Relaxed surfaces of MoS2 (P-62c)

Miller indices refer to the conventional cell with roughly a = 8.4 Å, c = 12.8 Å. A slab's termination, or an adsorbate's site, needn't be the most stable one. Unless it was free, the lattice is the bulk crystal's, which may come from another functional.

A (0001) slab (14 Mo and 28 S atoms), relaxed in r2SCAN+rVV10:
42
Lattice="8.3936 0 0 -4.1968 7.2691 0 0 0 24.1791" pbc="T T F"
S 1.8 0.349 7.282
S 7.191 1.384 7.282
S 4.197 2.423 7.285
S 1.199 3.462 7.283
S -1.798 4.499 7.283
S 3.599 5.536 7.282
S 0.599 6.577 7.283
Mo 3.599 0.693 8.84
Mo 0.597 1.733 8.837
Mo 5.994 2.77 8.84
Mo 2.998 3.805 8.84
Mo 0 4.846 8.838
Mo -2.995 5.886 8.837
Mo 2.398 6.919 8.837
S 1.798 0.354 10.39
S 7.189 1.38 10.39
S 4.197 2.423 10.402
S 1.195 3.463 10.397
S -1.795 4.503 10.397
S 3.604 5.536 10.39
S 0.6 6.572 10.397
S 4.797 0.697 13.782
S -0.593 1.734 13.79
S 2.402 2.766 13.782
S 5.392 3.806 13.782
S 0 4.846 13.777
S 2.992 5.889 13.79
S -2.399 6.915 13.79
Mo 6.595 0.35 15.342
Mo 1.202 1.383 15.342
Mo 4.197 2.423 15.341
Mo -1.199 3.464 15.339
Mo 1.797 4.499 15.339
Mo 4.793 5.536 15.342
Mo -0.598 6.576 15.339
S 4.796 0.692 16.896
S -0.598 1.733 16.897
S 2.398 2.77 16.896
S 5.396 3.807 16.896
S 0 4.846 16.894
S 2.994 5.885 16.897
S -2.397 6.92 16.897
